Relaxed surfaces of SrLaCuSe3 (Pnma)

Miller indices refer to the conventional cell with roughly a = 8.5 Å, b = 4.3 Å, c = 16.7 Å. A slab's termination, or an adsorbate's site, needn't be the most stable one. Unless it was free, the lattice is the bulk crystal's, which may come from another functional.

A (210) slab (16 Cu, 16 La, 48 Se and 16 Sr atoms), relaxed in r2SCAN:
96
Lattice="12.0899 0 0 0 16.5824 0 0 0 27.7417" pbc="T T F"
Se 3.092 11.692 8.056
Se 9.137 13.182 8.056
Sr -0.001 12.014 8.29
Sr 6.044 12.859 8.29
Cu 8.893 10.848 8.401
Cu 2.848 14.025 8.401
Se 6.738 9.875 8.544
Se 0.693 14.999 8.544
La 3.97 8.908 8.938
La 10.014 15.965 8.938
Se 7.598 1.008 9.233
Se 1.553 7.283 9.233
Se 10.611 9.451 9.172
Se 4.566 15.423 9.172
La 2.36 0.532 10.096
Se 11.545 1.656 10.106
Cu 9.283 2.421 10.09
Cu 3.238 5.871 10.09
Se 5.5 6.635 10.106
La 8.405 7.759 10.096
Se 2.869 3.518 10.251
Se 8.914 4.773 10.251
Sr 6.03 3.526 10.519
Sr 12.075 4.765 10.519
Cu 6.117 10.5 10.857
Cu 0.072 14.374 10.857
Sr 9.242 11.929 11.221
Sr 3.197 12.944 11.221
Se 0.266 11.965 11.316
Se 6.311 12.909 11.316
La 0.795 8.967 11.625
Se 3.783 9.909 11.649
Se 9.828 14.964 11.649
La 6.84 15.907 11.625
Se 4.523 1.009 12.335
Se 10.568 7.282 12.335
Se 7.581 9.362 12.429
Se 1.536 15.512 12.429
La 11.268 0.758 13.04
La 5.223 7.533 13.04
Se 8.356 1.609 13.173
Se 2.311 6.682 13.173
Se 11.83 3.698 13.416
Se 5.785 4.593 13.416
Sr 2.867 3.573 13.471
Sr 8.912 4.718 13.471
Cu 6.088 2.178 13.792
Cu 0.043 6.113 13.792
Cu 2.984 10.469 13.95
Cu 9.029 14.405 13.95
Sr 6.205 11.864 14.27
Se 9.332 11.989 14.326
Se 3.287 12.884 14.326
Sr 0.16 13.009 14.27
Se 0.716 9.9 14.568
Se 6.761 14.973 14.568
La 9.894 9.049 14.702
La 3.849 15.824 14.702
Se 1.491 1.07 15.313
Se 7.536 7.221 15.313
Se 4.549 9.3 15.407
Se 10.594 15.573 15.407
La 8.277 0.676 16.117
Se 5.289 1.618 16.093
Se 11.334 6.673 16.093
La 2.232 7.615 16.117
Se 8.806 3.674 16.426
Se 2.761 4.618 16.426
Sr 11.92 3.638 16.521
Sr 5.875 4.653 16.521
Cu 2.955 2.209 16.885
Cu 9 6.083 16.885
Sr 3.042 11.817 17.222
Sr 9.087 13.057 17.222
Se 6.203 11.809 17.49
Se 0.158 13.064 17.49
La 6.712 8.823 17.646
Se 9.617 9.947 17.635
Se 3.572 14.927 17.635
La 0.667 16.051 17.646
Cu 11.879 10.712 17.652
Cu 5.834 14.162 17.652
Se 1.474 9.299 18.509
Se 7.519 15.574 18.509
Se 10.551 1.16 18.57
Se 4.506 7.132 18.57
La 5.102 0.617 18.804
La 11.147 7.674 18.804
Se 2.334 1.584 19.198
Se 8.379 6.707 19.198
Cu 0.179 2.557 19.34
Cu 6.224 5.734 19.34
Sr 9.073 3.723 19.451
Sr 3.028 4.568 19.451
Se 5.98 3.401 19.686
Se 12.025 4.89 19.686

A (001) slab (4 Cu, 4 La, 12 Se and 4 Sr atoms), relaxed in r2SCAN with the first 9 atoms held:
24
Lattice="4.2776 0 0 0 8.5425 0 0 0 30.8846" pbc="T T F"
La 3.208 6.334 13.241
Se 3.208 1.057 13.614
Se 1.069 4.327 14.181
Cu 3.208 3.212 14.773
Sr 1.069 0.787 16.111
Se 3.208 7.03 16.197
Se 3.208 2.759 17.202
Sr 1.069 5.058 17.287
Cu 3.208 7.483 18.625
Se 1.069 5.759 7.829
Sr 3.208 3.598 8.081
Se 1.069 1.499 8.782
Sr 3.208 7.712 9.003
Cu 1.069 5.339 10.228
Se 3.208 4.214 11.002
Se 1.069 7.473 11.462
La 1.069 2.162 11.825
Se 1.069 0.055 19.252
Se 3.208 5.303 19.728
La 3.208 2.145 20.251
La 1.069 6.443 21.412
Se 1.069 3.231 22.001
Cu 1.069 0.909 22.524
Se 3.208 8.301 22.583

A (101) slab (8 Cu, 8 La, 24 Se and 8 Sr atoms), relaxed in r2SCAN:
48
Lattice="4.2776 0 0 0 18.6534 0 0 0 32.6878" pbc="T T F"
Sr 1.069 8.629 8.405
Se 3.208 10.596 8.975
Se 3.208 6.585 9.26
Se 3.208 14.415 10.142
Cu 3.208 8.746 10.642
Sr 1.069 11.949 10.866
La 1.069 16.338 10.888
La 1.069 5.731 11.261
Se 1.069 2.945 11.658
Se 3.208 18.217 11.755
Se 1.069 8.832 11.872
Cu 1.069 0.649 12.358
Cu 3.208 14.255 12.567
Se 3.208 11.902 13.227
Se 3.208 5.967 13.388
Se 1.069 15.252 13.517
Sr 3.208 2.838 13.864
La 3.208 8.985 14.093
Cu 1.069 5.893 14.615
La 3.208 17.097 14.809
Se 1.069 0.506 14.885
Sr 1.069 12.822 15.419
Se 1.069 7.933 15.941
Se 1.069 3.917 16.021
Se 3.208 10.72 16.746
Se 3.208 14.737 16.667
Sr 3.208 5.831 17.269
Se 3.208 18.147 17.803
La 1.069 1.557 17.879
Cu 3.208 12.76 18.073
La 1.069 9.669 18.595
Sr 1.069 15.816 18.824
Se 3.208 3.402 19.171
Se 1.069 12.687 19.3
Se 1.069 6.751 19.46
Cu 1.069 4.399 20.121
Cu 3.208 18.004 20.329
Se 3.208 9.822 20.815
Se 1.069 0.437 20.932
Se 3.208 15.709 21.03
La 3.208 12.922 21.427
La 3.208 2.316 21.8
Sr 3.208 6.704 21.822
Cu 1.069 9.907 22.045
Se 1.069 4.238 22.545
Se 1.069 12.068 23.428
Se 1.069 8.057 23.713
Sr 3.208 10.024 24.282

A (311) slab (20 Cu, 20 La, 60 Se and 20 Sr atoms), relaxed in r2SCAN:
120
Lattice="15.4161 0 0 3.5609 16.751 0 0 0 29.4308" pbc="T T F"
Se 17.759 14.398 7.868
Sr 5.085 13.378 8.284
Se 8.109 12.941 8.652
Se 6.215 8.697 8.933
La 14.613 0.219 9.066
Se 12.165 1.924 9.227
Se 5.624 16.152 9.241
La 8.706 10.062 9.299
Cu 7.776 15.186 9.331
Se 11.514 10.868 9.592
Sr 10.899 13.922 9.616
Cu 13.624 11.829 10.025
Se 13.891 14.185 10.134
Se 9.804 7.405 10.407
Sr 16.783 12.974 10.399
Cu 13.686 3.183 10.549
Sr 10.566 4.277 10.619
Cu 7.416 7.532 10.637
Se 9.3 16.421 10.59
Se 15.886 2.345 10.899
Se 15.153 10.281 10.892
Se 13.285 5.516 10.997
La 12.834 8.542 11.122
Se 4.491 12.572 11.119
Cu 4.513 15.076 11.202
La 11.104 0.11 11.344
Se 2.612 7.982 11.292
La 3.338 1.226 11.352
Se 8.631 1.794 11.486
La 5.082 9.531 11.492
Se 17.503 15.732 11.637
Sr 16.307 5.349 11.831
Cu 10.456 11.182 11.8
Sr 7.453 13.588 11.905
Se 3.725 4.137 12.077
Se 8.014 10.553 12.093
Se 10.508 13.502 12.592
Cu 3.919 6.531 12.699
Se 6.331 7.059 12.745
Sr 6.679 3.939 12.929
Sr 13.453 12.538 12.954
Se 5.625 15.993 13.167
La 11.003 16.396 13.348
Se 12.212 2.046 13.383
Se 9.609 4.974 13.441
La 9.196 7.949 13.389
Cu 9.813 2.485 13.483
Se 11.583 9.813 13.454
La 15.083 1.116 13.58
La 16.93 9.412 13.614
Se 16.487 12.426 13.58
Cu 16.26 14.852 13.592
Se 14.514 7.695 13.658
Se 13.906 15.451 13.945
Se 5.04 1.287 13.953
Sr 12.686 5.063 14.169
Cu 6.747 10.798 14.246
Sr 3.938 13.344 14.22
Se 4.383 10.229 14.405
Se 15.551 3.952 14.488
Se 6.987 13.134 14.943
Se 2.739 6.858 15.026
Sr 3.183 3.742 15.211
Cu 15.79 6.288 15.185
Sr 9.852 12.023 15.261
Se 8.632 1.636 15.486
Se 17.498 15.8 15.478
Cu 6.278 2.234 15.839
La 5.608 7.674 15.817
Se 8.024 9.391 15.773
Se 6.051 4.661 15.85
Cu 12.725 14.601 15.948
La 7.454 15.971 15.85
Se 10.955 7.273 15.977
La 13.342 9.137 16.042
Se 12.929 12.112 15.99
Se 10.325 15.04 16.048
La 11.535 0.691 16.083
Se 1.496 1.094 16.264
Sr 9.085 4.548 16.476
Sr 15.859 13.147 16.502
Se 16.207 10.027 16.685
Cu 3.202 10.555 16.732
Se 12.029 3.584 16.839
Se 14.524 6.533 17.338
Se 3.397 12.95 17.354
Sr 15.085 3.498 17.525
Cu 12.082 5.904 17.63
Sr 6.231 11.737 17.6
Se 5.035 1.354 17.794
La 2.04 7.555 17.939
Se 13.907 15.292 17.945
La 7.873 0.226 18.087
Se 4.51 9.104 18.139
La 3.784 15.86 18.079
Cu 2.609 2.01 18.229
Se 2.631 4.515 18.311
La 9.704 8.544 18.309
Se 9.253 11.57 18.434
Se 7.385 6.805 18.539
Se 6.652 14.742 18.532
Se 13.237 0.665 18.841
Cu 15.122 9.554 18.794
Sr 11.972 12.81 18.811
Cu 8.852 13.903 18.882
Sr 5.755 4.113 19.032
Se 12.734 9.682 19.024
Se 8.647 2.901 19.297
Cu 8.914 5.257 19.406
Sr 11.639 3.164 19.814
Se 11.023 6.219 19.838
Cu 14.762 1.9 20.1
La 13.832 7.024 20.132
Se 1.498 0.935 20.19
Se 10.373 15.162 20.204
La 4.364 0.116 20.365
Se 16.323 8.39 20.498
Se 14.429 4.145 20.779
Sr 2.037 3.708 21.146
Se 4.779 2.689 21.562

A (214) slab (20 Cu, 20 La, 60 Se and 20 Sr atoms), relaxed in r2SCAN:
120
Lattice="12.0899 0 0 0.0181 20.5218 0 0 0 29.057" pbc="T T F"
Se 5.701 14.905 7.751
Se 7.82 11.575 7.88
Sr 8.722 14.647 8.032
Se 10.072 8.01 8.261
Se 11.788 15.704 8.392
Sr 2.936 15.739 8.712
La 7.357 8.958 8.863
Cu 6.173 16.771 9.094
Se 4.585 18.539 9.083
Se 8.478 17.378 9.43
La 7.028 19.918 9.73
Cu 9.126 6.564 9.831
Se 9.782 0.401 9.851
La 11.414 18.203 9.928
Cu 8.626 11.56 10.043
Sr 5.672 12.916 10.042
Se 4.67 9.605 10.111
Se 2.623 13.036 10.154
Se 1.616 20.04 10.246
Cu 11.965 1.078 10.29
Se 6.879 6.072 10.332
Se 6.219 2.138 10.689
La 11.284 8.796 10.752
Sr 3.151 2.048 10.944
Se 8.808 13.722 10.935
Sr 11.966 13.974 11.005
Sr 9.233 3.123 11.264
Se 0.33 3.109 11.383
La 4.307 7.015 11.358
Se 8.49 9.659 11.48
Se 1.55 16.6 11.524
Se 10.568 6.105 11.637
Cu 6.08 4.272 11.846
Se 5.324 15.629 11.793
Cu 3.061 14.657 11.914
La 3.876 18.359 11.957
Cu 6.049 9.765 12.091
Cu 9.237 20.099 12.106
La 8.251 16.369 12.257
Se 1.664 7.915 12.401
Sr 2.845 11.118 12.516
Se 11.801 11.139 12.579
Se 6.862 19.155 12.555
Se 10.618 18.216 12.787
Se 3.796 4.43 12.946
La 8.321 7.158 13.238
Se 5.78 11.945 13.163
Sr 0.24 0.38 13.251
La 0.846 5.195 13.408
Se 3.353 0.477 13.518
Sr 8.933 12.006 13.538
Se 9.402 1.346 13.801
Sr 6.262 1.402 13.802
Se 5.421 7.977 13.79
Se 7.485 4.388 13.882
Se 10.616 14.78 13.87
Se 2.32 13.813 14.151
Cu 0.046 12.915 14.293
La 0.875 16.593 14.449
Cu 3.001 8.025 14.483
Cu 3.071 2.658 14.574
La 5.215 14.612 14.608
Cu 6.044 18.29 14.764
Se 3.771 17.393 14.906
Se 10.677 6.296 15.175
Se 7.564 16.426 15.187
Se 0.651 2.707 15.267
Se 8.76 9.338 15.256
Sr 11.9 9.282 15.255
Se 2.719 10.206 15.539
Sr 9.247 19.2 15.519
La 5.226 5.489 15.649
La 9.841 3.526 15.82
Sr 5.832 10.304 15.806
Se 0.31 19.261 15.894
Se 2.276 6.253 16.111
Se 7.562 12.989 16.27
Se 11.319 12.051 16.502
Sr 3.245 20.088 16.541
Se 6.379 20.067 16.478
Se 4.408 2.768 16.656
La 9.929 14.836 16.8
Cu 0.023 0.919 16.966
Cu 8.943 11.106 16.951
La 2.214 12.847 17.1
Cu 3.029 16.548 17.143
Cu 12.082 6.412 17.211
Se 0.766 15.576 17.264
Se 7.594 4.578 17.42
Se 4.54 14.605 17.533
Se 9.672 1.025 17.577
La 1.765 3.669 17.699
Se 5.742 7.575 17.674
Sr 8.929 7.561 17.793
Sr 2.921 8.636 18.113
Sr 6.214 17.231 18.052
Se 9.372 17.484 18.122
La 6.878 1.888 18.305
Se 11.943 8.546 18.368
Se 11.283 4.611 18.725
Cu 6.197 9.606 18.767
Se 4.474 11.166 18.811
Se 1.402 1.079 18.946
Se 3.467 18.169 18.903
Sr 0.419 18.29 19.015
Cu 9.554 19.645 19.014
La 6.766 13.002 19.129
Cu 9.036 4.119 19.226
Se 8.381 10.283 19.207
La 11.152 11.287 19.327
Se 9.703 13.827 19.627
Se 1.505 12.667 19.974
Cu 12.007 14.435 19.963
La 10.805 1.726 20.194
Sr 3.154 15.466 20.345
Se 6.392 15.501 20.665
Se 8.09 2.673 20.796
Sr 9.458 16.558 21.025
Se 10.36 19.631 21.177
Se 0.389 16.3 21.306

A (311) slab (20 Cu, 20 La, 60 Se and 20 Sr atoms), relaxed in r2SCAN:
120
Lattice="15.4161 0 0 3.5609 16.751 0 0 0 27.4469" pbc="T T F"
Se 8.214 12.958 7.753
Se 6.271 8.625 7.959
Se 5.488 16.113 8.155
Se 12.185 1.955 8.28
La 8.751 10.151 8.289
Cu 7.662 15.207 8.273
La 14.752 0.611 8.363
Se 11.594 10.905 8.633
Sr 10.951 13.947 8.631
Se 7.333 4.67 8.673
Sr 4.796 6.09 8.808
Cu 7.806 6.972 8.794
Cu 13.724 11.809 9.07
Se 14.072 14.142 9.063
Sr 10.264 4.391 9.424
Se 10.006 7.604 9.405
Se 9.229 16.387 9.595
Sr 16.837 12.815 9.745
Se 15.224 10.232 9.947
Se 15.821 2.496 10.115
Cu 13.366 3.001 10.149
Se 13.196 5.473 10.058
Cu 4.47 15.022 10.093
Se 2.704 7.977 10.209
La 12.82 8.518 10.16
Se 4.464 12.564 10.184
La 11.121 0.08 10.343
La 3.291 1.124 10.276
Se 8.663 1.615 10.533
La 5.188 9.68 10.525
Se 17.525 15.709 10.607
Cu 10.54 11.209 10.834
Sr 7.442 13.566 10.787
Se 3.632 4.196 10.935
Sr 16.176 5.473 10.986
Se 8.052 10.553 11.097
Sr 6.732 3.965 11.633
Se 10.538 13.524 11.611
Cu 3.852 6.613 11.875
Se 6.233 7.142 11.86
Sr 13.449 12.527 12.023
Se 5.596 15.97 12.135
Se 12.276 2.063 12.318
La 9.151 7.932 12.325
Se 9.6 4.962 12.399
La 10.995 16.403 12.381
Cu 9.835 2.489 12.451
Se 11.58 9.799 12.501
La 16.942 9.445 12.621
La 15.114 1.088 12.73
Se 14.532 7.715 12.683
Se 16.471 12.439 12.736
Cu 16.267 14.866 12.653
Se 5.012 1.349 12.907
Se 13.9 15.442 12.952
Sr 12.638 5.07 13.161
Cu 6.806 10.81 13.218
Sr 3.956 13.342 13.237
Se 4.421 10.233 13.429
Se 15.526 3.942 13.572
Se 7.012 13.144 13.875
Se 2.701 6.854 14.018
Sr 3.165 3.744 14.21
Cu 15.732 6.276 14.228
Sr 9.9 12.016 14.286
Se 8.638 1.644 14.495
Se 17.525 15.737 14.54
Se 6.067 4.647 14.711
La 7.424 15.998 14.717
Cu 6.271 2.22 14.794
La 5.596 7.642 14.826
Se 8.006 9.371 14.764
Se 10.958 7.287 14.945
Se 12.938 12.124 15.048
Cu 12.703 14.598 14.995
La 11.542 0.683 15.066
La 13.387 9.155 15.122
Se 10.262 15.024 15.129
Se 1.525 1.117 15.312
Sr 9.089 4.56 15.424
Se 16.305 9.944 15.587
Cu 3.27 10.473 15.572
Se 12 3.562 15.836
Sr 15.806 13.121 15.814
Se 14.486 6.533 16.349
Sr 6.362 11.613 16.461
Se 3.489 12.891 16.512
Cu 11.998 5.878 16.613
Sr 15.096 3.52 16.66
Se 5.013 1.378 16.84
La 1.934 7.407 16.921
Se 13.875 15.472 16.914
La 7.856 0.255 17.104
Se 4.418 9.11 17.238
La 3.831 15.962 17.171
Se 2.658 4.522 17.263
La 9.718 8.568 17.287
Cu 9.171 14.085 17.298
Se 6.717 14.59 17.332
Cu 2.651 2.064 17.354
Se 9.342 11.613 17.389
Se 7.313 6.854 17.499
Sr 5.701 4.271 17.702
Se 13.309 0.7 17.851
Se 12.532 9.482 18.042
Sr 12.274 12.696 18.023
Se 8.466 2.945 18.384
Cu 8.814 5.277 18.377
Sr 17.742 10.997 18.639
Cu 14.732 10.114 18.653
Sr 11.587 3.139 18.816
Se 10.944 6.181 18.814
Se 15.205 12.416 18.774
La 7.786 16.475 19.083
Cu 14.876 1.879 19.174
La 13.787 6.935 19.158
Se 10.352 15.131 19.167
Se 1.633 0.973 19.292
Se 16.267 8.461 19.488
Se 14.324 4.128 19.694

A (011) slab (12 Cu, 12 La, 36 Se and 12 Sr atoms), relaxed in r2SCAN:
72
Lattice="8.5425 0 0 0 17.1253 0 0 0 28.3599" pbc="T T F"
Sr 0.585 4.204 8.145
Sr 3.686 12.767 8.145
Se 8.339 7.218 8.368
Se 4.474 15.781 8.368
Se 1.03 1.148 8.794
Se 3.241 9.71 8.794
La 6.459 0.663 9.36
La 6.355 9.226 9.36
Se 6.82 3.617 9.818
Cu 6.916 6.004 9.798
Se 5.994 12.179 9.818
Cu 5.898 14.567 9.798
Cu 2.763 2.284 9.939
Cu 1.508 10.846 9.939
Se 2.673 4.663 10.098
Se 1.598 13.225 10.098
La 2.002 7.603 10.614
La 2.269 16.166 10.614
Se 5.216 7.173 10.949
Se 7.598 15.736 10.949
Se 4.318 1.212 11.43
Se 8.496 9.775 11.43
Sr 0.609 3.229 12.054
Sr 3.662 11.791 12.054
Sr 4.977 4.265 12.187
Sr 7.837 12.828 12.187
Se 0.017 6.189 12.734
Se 4.254 14.752 12.734
Se 1.067 0.23 13.221
Se 3.204 8.792 13.221
La 6.499 8.343 13.469
La 6.315 16.906 13.469
Cu 3.169 1.323 13.742
Cu 1.102 9.886 13.742
Se 6.95 2.725 14.102
Se 5.864 11.288 14.102
Se 2.679 3.701 14.258
Se 1.593 12.263 14.258
Cu 7.44 5.102 14.617
Cu 5.374 13.665 14.617
La 2.044 6.645 14.89
La 2.228 15.208 14.89
Se 5.338 6.196 15.139
Se 7.475 14.759 15.139
Se 4.289 0.237 15.626
Se 8.525 8.799 15.626
Sr 0.706 2.16 16.173
Sr 3.566 10.723 16.173
Sr 4.88 3.197 16.306
Sr 7.933 11.76 16.306
Se 0.047 5.213 16.93
Se 4.225 13.776 16.93
Se 3.327 7.815 17.411
Se 0.944 16.378 17.411
La 6.54 7.385 17.746
La 6.273 15.948 17.746
Se 6.944 1.763 18.261
Se 5.869 10.326 18.261
Cu 7.034 4.142 18.421
Cu 5.78 12.705 18.421
Se 2.549 2.809 18.542
Se 1.722 11.371 18.542
Cu 2.644 0.422 18.562
Cu 1.627 8.984 18.562
La 2.187 5.762 19
La 2.084 14.325 19
Se 5.301 5.278 19.565
Se 7.512 13.84 19.565
Se 0.203 7.77 19.992
Se 4.068 16.332 19.992
Sr 4.857 2.222 20.214
Sr 7.957 10.784 20.214
